Relaxed structures from a DFT study of these cases:
- Ge on Si's site with added H near the interface of amorphous SiO2 on amorphous InGaZnO4 (model 2)
- Ge on Si's site near the interface of amorphous SiO2 on amorphous InGaZnO4 (model 2)

They can include metastable forms and reference structures, such as a clean host or a free molecule. Learned potentials proposed many of the starting structures, and made any amorphous part.

A periodic cell (Ga20GeHIn20O150Si34Zn20, charge +1), relaxed in r2SCAN:
246
Lattice="11 0 0 0 11 0 0 0 26.7144" pbc="T T T"
In 8.426 5.831 0.137
In 10.981 9.028 0.063
Zn 9.024 1.158 0.24
O 6.99 1.479 0.166
O 3.514 9.044 0.158
Zn 10.728 3.515 0.61
O 7.245 3.979 0.556
O 6.706 6.931 0.753
O 6.764 9.5 0.915
Zn 5.885 0.2 0.965
O 9.729 10.534 0.999
Ga 2.533 10.51 1.097
Zn 2.655 7.551 1.232
O 9.702 7.779 1.276
Zn 2.356 2.528 1.715
O 3.941 6.221 1.683
O 4.216 0.058 1.779
O 9.553 2.411 1.814
O 1.424 9.166 1.809
O 1.026 4.061 2.017
O 9.085 5.315 2.13
O 1.611 0.833 2.16
In 8.462 9.219 2.254
Zn 10.558 0.704 2.445
Zn 10.688 6.563 2.371
In 7.885 3.429 2.583
In 5.707 6.634 2.581
O 1.47 6.82 2.944
O 3.513 3.299 2.982
In 2.812 5.218 3.165
O 6.6 1.985 3.36
Ga 4.553 10.247 3.43
O 7.454 7.623 3.454
O 8.926 10.796 3.542
O 6.742 5.047 3.644
Ga 1.621 8.578 3.626
O 3.528 8.738 3.692
In 0.027 3.575 3.764
O 6.348 10.173 3.755
Ga 8.476 5.972 3.855
Zn 4.814 2.371 4.005
Zn 1.908 0.813 4.245
O 0.151 1.617 4.265
Ga 7.356 0.647 4.416
O 9.137 4.058 4.43
O 4.426 6.223 4.404
O 10.041 6.742 4.45
O 3.846 0.605 4.47
O 0.904 9.993 4.613
Zn 10.082 0.076 5.143
O 1.518 4.608 5.08
Zn 6.862 8.663 5.091
Ga 5.718 5.109 5.32
Ga 3.706 7.681 5.43
O 1.787 7.753 5.533
O 4.567 3.604 5.605
O 8.619 1.316 5.655
O 5.016 8.974 5.959
Ga 2.756 3.585 6.116
In 0.257 6.289 6.09
O 6.652 6.696 6.116
O 8.281 9.54 6.089
O 6.162 0.931 6.221
O 2.353 1.768 6.287
In 9.017 3.211 6.418
O 7.034 4.189 6.411
Ga 1.077 9.444 6.444
In 4.282 0.041 6.469
O 10.965 10.927 6.94
O 3.966 6.622 7.005
Zn 6.12 2.652 7.234
O 9.547 5.281 7.158
O 2.676 9.852 7.238
Zn 7.838 0.346 7.263
Ga 7.728 5.763 7.313
Ga 0.879 1.442 7.406
O 10.85 2.961 7.449
O 10.864 8.269 7.423
Zn 5.551 7.699 7.456
Ga 9.056 8.795 7.532
O 2.806 4.069 7.888
O 8.017 2.212 8.161
O 1.066 6.05 8.161
Ga 2.968 5.907 8.342
O 8.192 7.393 8.376
O 4.396 0.572 8.539
Zn 10.967 4.484 8.633
O 8.396 10.091 8.755
Zn 3.319 2.462 8.851
O 5.417 3.008 9.001
O 1.645 1.394 9.092
O 7.191 5.211 9.053
O 5.399 8.638 9.051
In 3.543 9.649 9.122
Ga 0.665 7.753 9.189
O 2.578 7.697 9.521
Ga 8.597 2.627 9.823
O 4.151 5.704 9.806
Ga 8.718 6.111 9.803
Ga 5.644 4.612 9.878
Zn 9.89 10.532 9.932
O 0.53 9.518 9.982
O 9.947 1.451 10.232
O 9.469 4.314 10.184
O 10.352 6.982 10.223
In 7.112 8.871 10.158
In 5.254 1.25 10.353
Ga 0.689 1.972 10.523
O 3.706 2.588 10.841
O 1.063 3.775 10.872
O 3.53 10.584 11.003
Ga 3.711 7.055 11.108
O 7.35 2.055 11.194
O 7.898 7.087 11.158
O 6.17 10.544 11.168
O 8.821 9.666 11.472
Ga 2.781 3.885 11.654
O 5.932 4.748 11.705
In 1.592 10.092 11.672
Zn 10.599 4.643 11.907
O 5.302 7.856 11.896
O 0.939 1.069 12.097
O 3.015 5.659 12.243
In 9.707 7.875 12.212
O 2.72 8.256 12.226
In 7.707 0.214 12.362
Zn 7.058 3.437 12.497
In 4.424 9.661 12.692
In 6.693 6.422 12.75
O 10.819 6.25 12.87
Zn 1.514 7.01 13.148
O 0.344 9.03 13.235
O 2.686 3.37 13.432
O 8.144 4.739 13.503
O 10.358 3.412 13.643
O 8.193 7.58 13.795
O 2.501 10.46 13.752
O 5.716 10.977 13.784
In 1.022 2.097 13.875
O 8.776 0.763 13.955
O 6.107 2.593 14.105
In 3.522 5.051 14.266
O 5.325 6.202 14.41
Si 1.169 9.838 14.407
Si 9.22 4.119 14.58
H 6.839 2.956 14.692
O 0.165 0.072 14.84
Si 5.576 1.18 14.857
O 2.224 6.502 15.064
Si 9.54 10.98 15.121
O 4.067 1.45 15.335
Si 8.188 8.103 15.322
O 9.02 9.478 15.31
O 8.203 3.127 15.451
O 4.06 8.255 15.576
O 1.616 2.524 15.748
Si 5.328 7.243 15.689
O 6.606 8.207 15.717
O 1.453 8.925 15.701
O 9.894 5.007 15.772
Si 2.548 7.785 16.023
O 6.54 1.036 16.159
Si 3.124 2.441 16.201
O 3.918 3.974 16.178
O 9.362 0.752 16.531
O 8.824 7.206 16.48
Ge 8.026 1.829 16.633
O 5.139 6.233 16.946
Si 9.422 5.845 17.091
Si 4.704 4.753 17.441
O 2.574 7.568 17.607
O 3.141 2.003 17.732
O 5.987 3.892 17.846
O 8.288 5.066 17.935
O 10.576 6.231 18.149
O 8.054 2.429 18.24
O 0.738 0.821 18.437
Si 7.432 3.88 18.605
O 3.696 4.843 18.669
Si 1.99 1.814 18.846
Si 2.582 7.97 19.18
O 1.368 3.236 19.286
O 9.84 9.82 19.265
O 2.997 9.506 19.451
Si 10.846 0.078 19.588
Si 10.856 6.602 19.716
O 1.134 7.582 19.757
O 2.86 1.125 20.027
O 3.652 7.084 19.98
O 7.358 3.98 20.197
Si 3.793 5.498 20.162
O 9.935 1.173 20.382
O 9.682 7.471 20.433
O 0.105 5.204 20.512
Si 2.55 10.628 20.549
Si 9.274 9.029 20.616
O 0.953 10.504 20.635
Si 1.234 4.047 20.683
O 5.232 5.306 20.792
O 2.632 4.8 21.028
O 7.684 9.084 20.975
Si 6.461 4.513 21.441
Si 9.384 0.625 21.817
O 0.966 2.927 21.816
O 9.811 10.012 21.848
O 7.761 0.576 21.898
O 3.183 10.491 21.998
Si 7.228 10.051 22.232
O 5.846 3.275 22.268
O 7.296 5.53 22.334
O 5.639 9.906 22.327
O 10.028 1.548 22.969
Si 4.391 10.632 23.04
Si 0.451 2.298 23.206
O 4.867 1.127 23.408
O 9.596 5.012 23.434
O 8.811 7.442 23.393
Si 5.296 2.656 23.637
Si 8.251 5.923 23.574
O 7.835 9.777 23.718
O 1.383 1.244 24.035
O 3.94 3.389 24.202
O 0.455 3.5 24.268
O 0.925 6.026 24.283
Si 8.861 8.713 24.397
O 3.881 9.936 24.395
Si 10.762 4.919 24.523
O 6.455 2.859 24.766
O 3.202 7.364 24.804
O 10.303 9.216 24.845
O 7.564 5.687 24.986
Si 2.042 6.391 25.395
Si 3.989 8.668 25.379
O 5.57 8.326 25.452
Si 1.207 1.276 25.662
Si 3.456 3.546 25.735
O 8.15 8.246 25.807
O 2.735 4.978 25.928
O 10.237 4.935 26.079
O 10.786 1.832 26.213
O 2.38 2.373 26.269
O 1.534 10.814 26.26
Si 6.371 2.943 26.388
O 1.287 7.165 26.598
Si 6.721 8.273 26.551
O 4.76 3.206 26.686

A periodic cell (Ga20GeHIn20O150Si34Zn20, charge +1), relaxed in r2SCAN:
246
Lattice="11 0 0 0 11 0 0 0 26.7144" pbc="T T T"
In 8.399 5.824 0.115
In 10.979 9.021 0.052
Zn 9.018 1.15 0.236
O 6.98 1.467 0.153
O 3.505 9.037 0.161
O 7.241 3.965 0.537
Zn 10.715 3.517 0.61
O 6.678 6.92 0.742
O 6.761 9.492 0.904
Zn 5.873 0.188 0.953
O 9.727 10.525 0.98
Ga 2.529 10.5 1.106
Zn 2.65 7.538 1.236
O 9.706 7.773 1.268
Zn 2.359 2.522 1.706
O 3.934 6.206 1.688
O 4.214 0.051 1.786
O 9.55 2.4 1.817
O 1.423 9.159 1.823
O 1.022 4.05 2.015
O 9.069 5.312 2.11
O 1.608 0.829 2.169
In 8.464 9.205 2.235
Zn 10.558 0.691 2.44
Zn 10.691 6.549 2.354
In 7.88 3.428 2.567
In 5.701 6.621 2.582
O 1.471 6.807 2.946
O 3.51 3.282 2.987
In 2.813 5.204 3.176
O 6.603 1.982 3.361
O 7.45 7.612 3.436
Ga 4.558 10.243 3.44
O 8.942 10.789 3.511
O 6.743 5.038 3.65
Ga 1.633 8.563 3.635
O 3.539 8.731 3.7
In 0.036 3.543 3.762
Ga 8.477 5.967 3.84
O 6.356 10.17 3.751
Zn 4.816 2.361 4.015
Zn 1.916 0.799 4.247
O 0.153 1.591 4.291
Ga 7.383 0.632 4.376
O 9.141 4.043 4.405
O 4.43 6.213 4.413
O 10.049 6.728 4.427
O 3.855 0.592 4.491
O 0.907 9.976 4.636
O 1.53 4.587 5.083
Zn 6.868 8.644 5.076
Zn 10.079 0.017 5.15
Ga 5.723 5.104 5.332
Ga 3.729 7.67 5.448
O 1.814 7.735 5.531
O 8.621 1.284 5.638
O 4.57 3.597 5.606
O 5.042 8.962 5.96
O 8.351 9.493 5.998
Ga 2.768 3.566 6.127
In 0.277 6.282 6.06
O 6.667 6.678 6.13
O 6.163 0.923 6.276
O 2.37 1.746 6.303
In 9.017 3.199 6.374
O 7.031 4.173 6.426
In 4.291 0.028 6.502
Ga 1.102 9.429 6.461
O 4.009 6.608 7.029
O 10.975 10.908 6.985
O 9.56 5.277 7.116
Zn 7.848 0.35 7.248
Zn 6.131 2.643 7.282
Ga 7.733 5.729 7.332
O 2.708 9.802 7.251
Ga 0.881 1.449 7.391
O 10.859 2.964 7.393
O 10.886 8.244 7.407
Zn 5.582 7.709 7.479
Ga 9.065 8.742 7.462
O 2.826 4.029 7.906
O 8.073 2.239 8.134
O 1.114 6.044 8.14
Ga 3.022 5.862 8.36
O 8.206 7.369 8.35
Zn 10.97 4.505 8.549
O 4.337 0.576 8.585
O 8.467 10.095 8.652
Zn 3.318 2.41 8.876
O 5.467 8.714 9.042
O 1.559 1.421 9.116
O 5.456 2.968 9.06
O 7.251 5.156 9.107
Ga 0.735 7.729 9.17
In 3.55 9.626 9.163
O 2.646 7.635 9.539
Zn 10.105 10.497 9.626
Ga 8.583 2.789 9.775
O 4.176 5.629 9.847
Ga 8.762 6.167 9.8
O 0.764 9.558 9.854
Ga 5.695 4.558 9.963
O 9.587 4.378 10.109
O 10.393 7.045 10.215
In 7.177 8.967 10.162
O 9.835 1.418 10.311
In 5.267 1.204 10.42
Ga 0.62 1.985 10.556
O 3.691 2.524 10.856
O 1.077 3.738 10.975
Ga 3.708 7.009 11.129
O 7.904 7.142 11.133
O 3.659 10.518 11.081
O 7.432 2.326 11.191
O 6.486 10.718 11.162
O 9.068 9.659 11.253
Ga 2.821 3.865 11.658
In 1.639 10.104 11.679
O 5.887 4.724 11.801
In 8.314 0.498 11.871
Zn 10.607 4.676 11.909
O 5.274 7.825 11.893
O 0.891 1.048 12.101
In 9.706 7.904 12.217
O 2.69 8.226 12.247
O 2.962 5.637 12.264
Zn 6.998 3.426 12.747
In 6.709 6.436 12.73
In 4.367 9.523 12.846
O 10.79 6.273 12.885
Zn 1.476 7.019 13.178
O 0.316 9.052 13.223
H 4.671 2.577 13.398
O 2.902 3.282 13.439
O 8.23 4.839 13.383
O 10.397 3.441 13.607
O 5.578 2.294 13.673
O 2.438 10.482 13.748
O 8.764 0.749 13.805
O 8.157 7.657 13.763
In 1.053 2.104 13.862
O 5.505 10.648 14.073
In 3.518 5.083 14.279
O 5.333 6.208 14.414
Si 1.11 9.86 14.41
Si 9.224 4.156 14.509
O 0.125 0.104 14.836
Si 5.381 1.04 14.82
Si 9.477 0.036 15.037
O 2.199 6.507 15.077
O 8.111 3.162 15.196
Si 8.181 8.15 15.303
O 8.982 9.538 15.303
O 3.916 1.401 15.403
O 4.045 8.255 15.533
O 1.553 2.65 15.721
Si 5.32 7.247 15.693
O 1.429 8.935 15.689
O 9.855 4.968 15.779
O 6.617 8.173 15.773
O 6.433 1.194 16.032
Si 2.534 7.806 16.018
Si 3.045 2.48 16.22
O 3.878 3.987 16.179
O 9.252 0.863 16.4
Ge 7.931 1.966 16.447
O 8.917 7.25 16.401
O 5.068 6.253 16.948
Si 9.387 5.865 17.06
Si 4.633 4.777 17.451
O 2.578 7.61 17.602
O 3.035 2.067 17.753
O 5.904 3.921 17.878
O 8.164 5.181 17.873
O 8.039 2.542 18.07
O 10.522 6.189 18.163
O 0.659 0.852 18.448
Si 7.386 3.939 18.548
O 3.609 4.879 18.665
Si 1.903 1.848 18.871
Si 2.549 7.989 19.182
O 1.283 3.265 19.318
O 9.777 9.842 19.271
O 2.958 9.524 19.463
Si 10.781 0.097 19.599
Si 10.813 6.611 19.713
O 1.086 7.599 19.718
O 2.788 1.149 20.035
O 3.6 7.098 20.006
O 7.35 3.987 20.15
Si 3.75 5.508 20.168
O 9.877 1.185 20.409
O 9.64 7.486 20.423
O 0.076 5.244 20.556
Si 9.225 9.04 20.618
O 0.898 10.512 20.632
Si 2.495 10.646 20.553
Si 1.19 4.073 20.717
O 5.207 5.295 20.756
O 2.605 4.801 21.05
O 7.637 9.089 20.986
Si 6.447 4.508 21.399
Si 9.341 0.626 21.843
O 0.922 2.944 21.841
O 7.719 0.576 21.938
O 9.767 10.013 21.858
O 3.138 10.511 22
O 5.836 3.273 22.242
O 7.287 5.518 22.301
O 5.596 9.901 22.338
Si 7.186 10.045 22.25
O 9.999 1.54 22.997
Si 4.349 10.639 23.039
Si 0.42 2.296 23.225
O 4.835 1.134 23.397
O 9.582 5.001 23.431
O 8.791 7.428 23.382
Si 5.284 2.66 23.614
Si 8.23 5.907 23.552
O 7.797 9.753 23.732
O 1.363 1.241 24.04
O 3.936 3.401 24.189
O 0.434 3.494 24.293
O 0.91 6.022 24.284
Si 8.84 8.694 24.392
O 3.845 9.944 24.399
Si 10.745 4.918 24.526
O 6.445 2.846 24.746
O 3.189 7.365 24.8
O 10.281 9.2 24.839
O 7.535 5.667 24.96
Si 2.032 6.388 25.391
O 5.555 8.338 25.442
Si 3.971 8.672 25.375
Si 1.201 1.271 25.668
Si 3.451 3.545 25.723
O 8.136 8.211 25.804
O 2.727 4.975 25.924
O 10.218 4.94 26.081
O 10.784 1.827 26.225
O 2.38 2.368 26.265
O 1.529 10.809 26.268
Si 6.364 2.932 26.368
Si 6.704 8.263 26.543
O 1.282 7.161 26.598
O 4.756 3.202 26.672

A periodic cell (Ga20GeHIn20O150Si34Zn20, charge +1), relaxed in HSE06:
246
Lattice="11 0 0 0 11 0 0 0 26.7144" pbc="T T T"
O 6.946 1.416 0.117
In 8.35 5.727 0.071
O 3.523 9.046 0.131
In 10.995 9.019 0.051
Zn 9.005 1.129 0.198
O 7.224 3.906 0.522
Zn 10.694 3.502 0.616
O 6.701 6.881 0.733
Zn 5.856 0.11 0.898
O 6.79 9.444 0.904
O 9.74 10.524 0.958
Ga 2.539 10.511 1.097
Zn 2.68 7.551 1.22
O 9.768 7.809 1.305
Zn 2.338 2.558 1.707
O 3.97 6.234 1.71
O 4.223 0.024 1.79
O 9.498 2.371 1.761
O 1.457 9.163 1.812
O 0.977 4.054 2.034
O 9.045 5.312 2.07
O 1.624 0.844 2.153
In 8.506 9.199 2.219
Zn 10.724 6.516 2.321
Zn 10.563 0.72 2.405
In 7.894 3.426 2.566
In 5.736 6.628 2.587
O 1.503 6.811 2.937
O 3.494 3.313 2.986
In 2.857 5.24 3.194
O 6.612 2.011 3.378
O 7.467 7.622 3.431
Ga 4.561 10.262 3.46
O 8.955 10.784 3.49
Ga 1.652 8.568 3.625
O 6.763 5.052 3.654
O 3.546 8.752 3.722
In 0.082 3.573 3.824
Ga 8.495 5.971 3.805
O 6.356 10.191 3.769
Zn 4.81 2.383 4.016
Zn 1.915 0.793 4.229
Ga 7.417 0.636 4.319
O 0.156 1.605 4.257
O 9.155 4.026 4.375
O 4.451 6.242 4.42
O 10.079 6.681 4.398
O 3.858 0.609 4.508
O 0.92 9.978 4.624
Zn 10.088 0.041 5.138
O 1.546 4.614 5.096
Zn 6.875 8.659 5.078
Ga 5.739 5.12 5.334
O 1.814 7.748 5.525
Ga 3.735 7.692 5.457
O 8.597 1.284 5.622
O 4.566 3.641 5.582
O 5.049 8.981 5.969
O 8.36 9.496 6.005
Ga 2.785 3.592 6.136
In 0.286 6.31 6.056
O 6.657 6.679 6.146
O 2.368 1.782 6.305
O 6.136 0.944 6.361
In 8.993 3.202 6.35
O 7.033 4.177 6.439
In 4.288 0.044 6.523
Ga 1.114 9.45 6.452
O 3.988 6.649 7.044
O 10.997 10.933 6.954
O 9.553 5.298 7.078
Zn 7.837 0.346 7.238
Zn 6.163 2.652 7.344
O 10.849 2.995 7.324
Ga 7.735 5.738 7.335
O 2.718 9.806 7.256
Ga 0.871 1.484 7.374
O 10.898 8.27 7.406
Zn 5.574 7.727 7.488
Ga 9.077 8.75 7.465
O 2.851 4.058 7.908
O 8.106 2.257 8.143
O 1.103 6.058 8.138
O 8.215 7.377 8.338
Ga 3.013 5.887 8.369
Zn 10.916 4.531 8.5
O 4.283 0.586 8.612
O 8.479 10.096 8.653
Zn 3.29 2.433 8.889
O 1.516 1.481 9.106
O 5.472 2.968 9.116
O 7.232 5.194 9.11
O 5.471 8.739 9.055
Ga 0.723 7.744 9.175
In 3.547 9.62 9.171
O 2.629 7.645 9.551
Zn 10.089 10.507 9.665
Ga 8.595 2.794 9.793
Ga 8.739 6.199 9.805
O 4.172 5.653 9.854
O 0.752 9.57 9.875
Ga 5.689 4.581 9.976
O 9.58 4.404 10.09
O 10.365 7.083 10.21
In 7.181 9.014 10.154
O 9.84 1.424 10.337
In 5.209 1.196 10.429
Ga 0.618 1.984 10.586
O 3.668 2.535 10.867
O 1.057 3.721 11.045
Ga 3.686 7.005 11.149
O 7.876 7.18 11.134
O 3.642 10.491 11.097
O 6.497 10.772 11.12
O 7.486 2.361 11.234
O 9.039 9.684 11.277
Ga 2.799 3.855 11.698
In 1.625 10.091 11.695
O 5.896 4.754 11.808
In 8.296 0.522 11.895
Zn 10.576 4.679 11.919
O 5.23 7.823 11.938
O 0.912 1.044 12.125
In 9.679 7.924 12.22
O 2.956 5.626 12.283
O 2.652 8.213 12.254
In 6.691 6.461 12.736
Zn 6.981 3.447 12.762
O 10.757 6.293 12.862
In 4.317 9.503 12.876
Zn 1.447 7.007 13.196
O 0.294 9.056 13.229
H 4.658 2.58 13.437
O 8.21 4.839 13.433
O 2.901 3.287 13.475
O 10.381 3.439 13.623
O 5.566 2.295 13.691
O 8.75 0.701 13.828
O 8.137 7.66 13.771
O 2.425 10.451 13.763
In 1.034 2.116 13.875
O 5.474 10.652 14.05
In 3.515 5.089 14.295
O 5.322 6.205 14.428
Si 1.091 9.848 14.42
Si 9.212 4.145 14.533
Si 5.371 1.029 14.821
O 0.114 0.09 14.853
Si 9.47 0.003 15.059
O 2.192 6.501 15.08
O 8.13 3.135 15.23
Si 8.163 8.133 15.316
O 8.99 9.502 15.328
O 3.915 1.396 15.415
O 4.032 8.245 15.538
O 1.55 2.625 15.73
Si 5.308 7.242 15.704
O 1.411 8.916 15.692
O 9.862 4.958 15.79
O 6.6 8.171 15.781
O 6.431 1.163 16.022
Si 2.522 7.797 16.021
Si 3.041 2.473 16.226
O 3.862 3.986 16.19
O 9.234 0.822 16.421
O 8.874 7.213 16.409
Ge 7.922 1.929 16.458
O 5.054 6.248 16.955
Si 9.384 5.845 17.069
Si 4.63 4.771 17.454
O 2.57 7.596 17.6
O 3.04 2.061 17.758
O 5.91 3.919 17.851
O 8.188 5.137 17.891
O 8.005 2.501 18.08
O 10.52 6.196 18.159
O 0.674 0.847 18.454
Si 7.378 3.91 18.544
O 3.628 4.868 18.683
Si 1.917 1.838 18.878
Si 2.551 7.979 19.176
O 1.301 3.254 19.327
O 9.795 9.837 19.263
O 2.958 9.514 19.444
Si 10.796 0.089 19.598
Si 10.819 6.606 19.707
O 1.094 7.586 19.716
O 2.804 1.132 20.033
O 3.605 7.096 20
O 7.32 3.962 20.141
Si 3.754 5.51 20.177
O 9.889 1.175 20.402
O 9.654 7.485 20.418
O 0.079 5.236 20.54
Si 2.508 10.629 20.541
Si 9.241 9.037 20.606
O 0.913 10.505 20.63
Si 1.196 4.073 20.715
O 5.202 5.305 20.782
O 7.657 9.086 20.971
O 2.602 4.811 21.052
Si 6.443 4.501 21.394
Si 9.357 0.618 21.834
O 0.927 2.952 21.842
O 9.78 10.008 21.844
O 7.738 0.564 21.937
O 3.161 10.471 21.979
O 5.837 3.272 22.24
Si 7.215 10.033 22.242
O 7.312 5.505 22.269
O 5.626 9.893 22.324
O 10.011 1.534 22.984
Si 4.372 10.62 23.013
Si 0.424 2.297 23.22
O 4.83 1.123 23.358
O 9.592 4.997 23.427
O 8.799 7.411 23.373
Si 8.237 5.894 23.528
Si 5.277 2.643 23.598
O 7.822 9.733 23.723
O 1.368 1.246 24.033
O 3.932 3.381 24.174
O 0.431 3.49 24.289
O 0.918 6.011 24.287
Si 8.856 8.669 24.387
O 3.888 9.926 24.376
Si 10.748 4.914 24.524
O 6.432 2.814 24.733
O 3.202 7.361 24.778
O 10.292 9.169 24.843
O 7.517 5.642 24.919
Si 2.05 6.386 25.377
O 5.571 8.308 25.449
Si 3.993 8.659 25.357
Si 1.205 1.28 25.659
Si 3.452 3.54 25.704
O 8.153 8.174 25.793
O 2.757 4.98 25.904
O 10.207 4.932 26.072
O 10.787 1.823 26.21
O 2.369 2.386 26.254
O 1.547 10.823 26.259
Si 6.343 2.881 26.352
Si 6.728 8.222 26.537
O 1.312 7.16 26.585
O 4.746 3.179 26.653
